Relaxed structures from a DFT study of O at the coincidence interface of Cu(111) with Ti(0001)

They can include metastable forms and reference structures, such as a clean host or a free molecule. Learned potentials proposed many of the starting structures, and made any amorphous part.

A slab (Cu84OTi36, net moment 8.4 μB), relaxed in r2SCAN with the first 21 atoms held:
121
Lattice="7.5846 4.379 0 -7.5846 4.379 0 0 0 34.55" pbc="T T F"
Ti -0.796 1.485 13.37
Ti -3.325 2.944 13.371
Ti 1.732 2.944 13.371
Ti -5.853 4.404 13.387
Ti -0.796 4.404 13.387
Ti 4.26 4.404 13.387
Ti -3.324 5.863 13.37
Ti 1.732 5.863 13.37
Ti -0.796 7.323 13.371
Cu -2.06 2.221 15.617
Cu 0.474 2.211 15.617
Cu 2.997 2.221 15.617
Cu -3.33 4.401 15.617
Cu 1.726 4.401 15.617
Cu 6.783 4.401 15.617
Cu -2.054 6.59 15.617
Cu 0.468 6.6 15.617
Cu 3.002 6.59 15.617
Cu -5.853 4.404 15.825
Cu -0.796 4.404 15.825
Cu 4.26 4.404 15.825
O -0.794 1.485 5.353
Ti 0.024 0.059 6.376
Ti -2.44 1.489 6.372
Ti 0.031 2.909 6.372
Ti -5.019 2.922 6.507
Ti 2.563 4.426 6.51
Ti 0.074 5.866 6.508
Ti -2.495 4.425 6.574
Ti -4.984 5.866 6.572
Ti -2.49 7.3 6.572
Ti -0.797 1.486 8.735
Ti -3.326 2.914 8.69
Ti 1.708 2.959 8.69
Ti -5.875 4.388 8.687
Ti -0.768 4.389 8.688
Ti 4.263 4.432 8.687
Ti 1.732 5.864 8.724
Ti -0.77 7.334 8.691
Ti -3.325 5.865 8.754
Ti -2.493 1.469 11.134
Ti -5.013 2.966 11.144
Ti 0.042 2.961 11.133
Ti -7.519 4.399 11.134
Ti 2.597 4.394 11.144
Ti 0.029 5.848 11.144
Ti 5.104 2.972 11.152
Ti -2.456 4.387 11.152
Ti -5.035 5.848 11.153
Cu -0.792 1.486 17.744
Cu -3.32 5.865 17.744
Cu 1.736 5.865 17.743
Cu 1.736 1.505 17.784
Cu -4.568 3.666 17.784
Cu -2.073 3.666 17.786
Cu 0.488 3.666 17.784
Cu 2.983 3.666 17.786
Cu 5.544 3.666 17.784
Cu -0.792 5.884 17.784
Cu 4.264 5.884 17.784
Cu 0.455 8.045 17.786
Cu 0.47 0.758 19.836
Cu -0.792 2.943 19.836
Cu 4.265 2.943 19.836
Cu -4.582 5.137 19.835
Cu -2.058 5.137 19.836
Cu 0.474 5.137 19.835
Cu 2.998 5.137 19.836
Cu 5.53 5.137 19.836
Cu 1.737 7.322 19.835
Cu -3.32 2.946 19.853
Cu 1.736 2.946 19.853
Cu -0.792 7.325 19.853
Cu -2.055 2.215 21.907
Cu 0.471 2.215 21.906
Cu 3.001 2.215 21.907
Cu -5.849 4.405 21.902
Cu -3.321 4.407 21.907
Cu -0.792 4.405 21.902
Cu 1.736 4.407 21.907
Cu 4.264 4.405 21.902
Cu 6.792 4.407 21.907
Cu -2.058 6.594 21.906
Cu 0.473 6.594 21.907
Cu 2.999 6.594 21.906
Cu -0.789 1.488 23.973
Cu 1.739 1.488 23.971
Cu -4.582 3.677 23.971
Cu -2.053 3.677 23.971
Cu 0.474 3.677 23.971
Cu 3.003 3.677 23.971
Cu 5.531 3.677 23.971
Cu -3.317 5.867 23.973
Cu -0.789 5.866 23.971
Cu 1.739 5.867 23.973
Cu 4.267 5.866 23.971
Cu 0.475 8.056 23.971
Cu 0.478 0.759 26.03
Cu -3.315 2.949 26.03
Cu -0.786 2.949 26.03
Cu 1.742 2.949 26.03
Cu 4.27 2.949 26.03
Cu -4.579 5.139 26.03
Cu -2.05 5.138 26.03
Cu 0.478 5.139 26.03
Cu 3.006 5.138 26.03
Cu 5.534 5.139 26.03
Cu -0.787 7.328 26.03
Cu 1.742 7.328 26.03
Cu -2.051 2.219 28.072
Cu 0.477 2.219 28.072
Cu 3.006 2.219 28.072
Cu -5.843 4.409 28.072
Cu -3.315 4.409 28.072
Cu -0.787 4.409 28.072
Cu 1.741 4.409 28.072
Cu 4.27 4.409 28.072
Cu 6.798 4.409 28.072
Cu -2.051 6.598 28.072
Cu 0.477 6.598 28.072
Cu 3.005 6.598 28.072

A slab (Cu84OTi36, net moment 9.8 μB), relaxed in r2SCAN with the first 21 atoms held:
121
Lattice="7.5846 4.379 0 -7.5846 4.379 0 0 0 34.55" pbc="T T F"
Ti -0.796 1.485 13.37
Ti -3.325 2.944 13.371
Ti 1.732 2.944 13.371
Ti -5.853 4.404 13.387
Ti -0.796 4.404 13.387
Ti 4.26 4.404 13.387
Ti -3.324 5.863 13.37
Ti 1.732 5.863 13.37
Ti -0.796 7.323 13.371
Cu -2.06 2.221 15.617
Cu 0.474 2.211 15.617
Cu 2.997 2.221 15.617
Cu -3.33 4.401 15.617
Cu 1.726 4.401 15.617
Cu 6.783 4.401 15.617
Cu -2.054 6.59 15.617
Cu 0.468 6.6 15.617
Cu 3.002 6.59 15.617
Cu -5.853 4.404 15.825
Cu -0.796 4.404 15.825
Cu 4.26 4.404 15.825
Ti -2.479 1.487 6.495
Ti -5.008 2.94 6.492
Ti 0.049 2.94 6.492
Ti -7.54 4.403 6.496
Ti -2.484 4.403 6.496
Ti 2.572 4.403 6.496
Ti -5.008 5.865 6.496
Ti 0.049 5.865 6.495
Ti -2.479 7.319 6.492
Ti -0.795 1.486 8.696
Ti -3.326 2.943 8.696
Ti 1.73 2.943 8.696
Ti -5.851 4.401 8.691
Ti -0.795 4.402 8.691
Ti 4.262 4.402 8.691
Ti -3.323 5.865 8.697
Ti 1.734 5.865 8.697
Ti -0.797 7.322 8.696
Ti -2.491 1.467 11.146
Ti -5.018 2.959 11.145
Ti 0.038 2.959 11.145
Ti 5.095 2.958 11.146
Ti -7.519 4.402 11.146
Ti -2.463 4.402 11.146
Ti 2.594 4.401 11.146
Ti -5.019 5.846 11.146
Ti 0.038 5.846 11.145
Cu -0.792 1.486 17.743
Cu -3.321 5.865 17.743
Cu 1.736 5.865 17.743
Cu 1.735 1.506 17.782
Cu -4.569 3.666 17.784
Cu -2.073 3.666 17.788
Cu 0.488 3.666 17.785
Cu 2.983 3.667 17.786
Cu 5.544 3.666 17.782
Cu -0.792 5.884 17.785
Cu 4.264 5.884 17.785
Cu 0.455 8.045 17.786
Cu 0.47 0.759 19.835
Cu -0.791 2.943 19.836
Cu 4.265 2.943 19.835
Cu -4.583 5.137 19.837
Cu -2.058 5.138 19.836
Cu 0.474 5.138 19.837
Cu 2.998 5.137 19.835
Cu 5.53 5.137 19.837
Cu 1.737 7.322 19.835
Cu -3.322 2.946 19.854
Cu 1.736 2.946 19.853
Cu -0.793 7.326 19.853
Cu -2.054 2.218 21.905
Cu 0.474 2.215 21.909
Cu 3.004 2.217 21.906
Cu -5.847 4.404 21.902
Cu -3.318 4.407 21.905
Cu -0.793 4.405 21.901
Cu 1.736 4.406 21.906
Cu 4.263 4.408 21.902
Cu 6.794 4.41 21.906
Cu -2.057 6.598 21.909
Cu 0.471 6.595 21.906
Cu 2.996 6.593 21.909
Cu -0.791 1.492 23.971
Cu 1.748 1.483 23.972
Cu -4.577 3.678 23.97
Cu -2.052 3.679 23.976
Cu 0.471 3.678 23.97
Cu 3.004 3.678 23.969
Cu 5.531 3.688 23.972
Cu -3.315 5.864 23.971
Cu -0.791 5.864 23.97
Cu 1.731 5.863 23.976
Cu 4.27 5.871 23.97
Cu 0.475 8.057 23.969
Cu 0.473 0.763 26.012
Cu 4.27 2.944 26.012
Cu -3.308 2.953 26.047
Cu -0.793 2.953 26.048
Cu 1.735 2.954 26.012
Cu -2.051 5.132 26.048
Cu 3.012 5.143 26.013
Cu -0.787 7.321 26.012
Cu 1.748 7.332 26.013
Cu -4.562 5.131 26.053
Cu 0.46 5.129 26.053
Cu 5.535 5.158 26.053
Cu 0.51 2.201 28.044
Cu -2.051 6.636 28.044
Cu 2.975 6.581 28.045
Cu 2.997 2.237 28.054
Cu -5.861 4.41 28.055
Cu 1.761 4.41 28.055
Cu 4.262 4.393 28.055
Cu 6.808 4.393 28.054
Cu 0.487 6.615 28.055
Cu -2.048 2.138 28.163
Cu -0.717 4.449 28.165
Cu -3.384 4.452 28.163
O -2.053 3.678 29.224

A slab (Cu84OTi36, net moment 9.8 μB), relaxed in r2SCAN with the first 21 atoms held:
121
Lattice="7.5846 4.379 0 -7.5846 4.379 0 0 0 34.55" pbc="T T F"
Ti -0.796 1.485 13.37
Ti -3.325 2.944 13.371
Ti 1.732 2.944 13.371
Ti -5.853 4.404 13.387
Ti -0.796 4.404 13.387
Ti 4.26 4.404 13.387
Ti -3.324 5.863 13.37
Ti 1.732 5.863 13.37
Ti -0.796 7.323 13.371
Cu -2.06 2.221 15.617
Cu 0.474 2.211 15.617
Cu 2.997 2.221 15.617
Cu -3.33 4.401 15.617
Cu 1.726 4.401 15.617
Cu 6.783 4.401 15.617
Cu -2.054 6.59 15.617
Cu 0.468 6.6 15.617
Cu 3.002 6.59 15.617
Cu -5.853 4.404 15.825
Cu -0.796 4.404 15.825
Cu 4.26 4.404 15.825
Ti 0.044 0.025 6.496
Ti -2.48 1.487 6.495
Ti 2.576 1.487 6.495
Ti -5.009 2.941 6.492
Ti 0.048 2.941 6.492
Ti -2.485 4.404 6.496
Ti 2.572 4.404 6.496
Ti 0.049 5.866 6.495
Ti -2.48 7.319 6.492
Ti -0.795 1.487 8.696
Ti -3.326 2.943 8.696
Ti 1.73 2.943 8.696
Ti -5.851 4.402 8.691
Ti -0.795 4.403 8.69
Ti 4.262 4.402 8.691
Ti -3.324 5.866 8.696
Ti 1.733 5.865 8.696
Ti -0.798 7.322 8.696
Ti -2.491 1.467 11.146
Ti -5.018 2.959 11.145
Ti 0.038 2.959 11.145
Ti 5.095 2.959 11.145
Ti -7.519 4.402 11.146
Ti -2.463 4.402 11.146
Ti 2.594 4.402 11.146
Ti -5.019 5.847 11.146
Ti 0.038 5.846 11.146
Cu -0.793 1.487 17.743
Cu -3.321 5.866 17.744
Cu 1.734 5.865 17.743
Cu 1.734 1.505 17.785
Cu -4.57 3.666 17.785
Cu -2.075 3.666 17.785
Cu 0.487 3.666 17.785
Cu 2.983 3.666 17.786
Cu 5.543 3.666 17.785
Cu -0.793 5.885 17.784
Cu 4.263 5.885 17.784
Cu 0.454 8.046 17.786
Cu 0.469 0.758 19.838
Cu -0.793 2.944 19.836
Cu 4.263 2.943 19.837
Cu -4.583 5.137 19.836
Cu -2.059 5.137 19.834
Cu 0.472 5.138 19.839
Cu 2.997 5.138 19.834
Cu 5.529 5.138 19.835
Cu 1.735 7.323 19.836
Cu -3.321 2.947 19.857
Cu 1.735 2.947 19.853
Cu -0.793 7.326 19.853
Cu -2.053 2.215 21.909
Cu 0.47 2.216 21.91
Cu 2.998 2.215 21.909
Cu -5.85 4.407 21.906
Cu -3.321 4.409 21.905
Cu -0.794 4.408 21.901
Cu 1.736 4.409 21.905
Cu 4.263 4.407 21.9
Cu 6.792 4.409 21.91
Cu -2.059 6.595 21.904
Cu 0.472 6.599 21.909
Cu 2.998 6.595 21.904
Cu -0.789 1.488 23.983
Cu 1.736 1.488 23.981
Cu -4.58 3.678 23.969
Cu -2.05 3.677 23.967
Cu 0.474 3.682 23.969
Cu 2.997 3.678 23.969
Cu 5.527 3.678 23.969
Cu -3.321 5.865 23.971
Cu -0.791 5.872 23.969
Cu 1.739 5.873 23.97
Cu 4.269 5.866 23.968
Cu 0.474 8.06 23.981
Cu -3.306 2.945 26.015
Cu -0.773 2.949 26.044
Cu 1.724 2.947 26.045
Cu 4.257 2.945 26.016
Cu -4.592 5.129 26.044
Cu -2.053 5.141 26.007
Cu 3.004 5.139 26.007
Cu 5.543 5.128 26.045
Cu 0.476 5.152 26.015
Cu -0.794 7.345 26.045
Cu 1.746 7.344 26.044
Cu 0.476 0.761 26.054
Cu -2.08 2.238 28.053
Cu 3.031 2.237 28.055
Cu -3.3 4.405 28.052
Cu -0.792 4.43 28.051
Cu 1.743 4.429 28.052
Cu 4.251 4.405 28.052
Cu -2.066 6.589 28.052
Cu 0.476 6.569 28.053
Cu 3.018 6.588 28.051
Cu 0.473 2.297 28.181
Cu -5.782 4.372 28.18
Cu 6.735 4.376 28.184
O 0.479 0.765 29.259
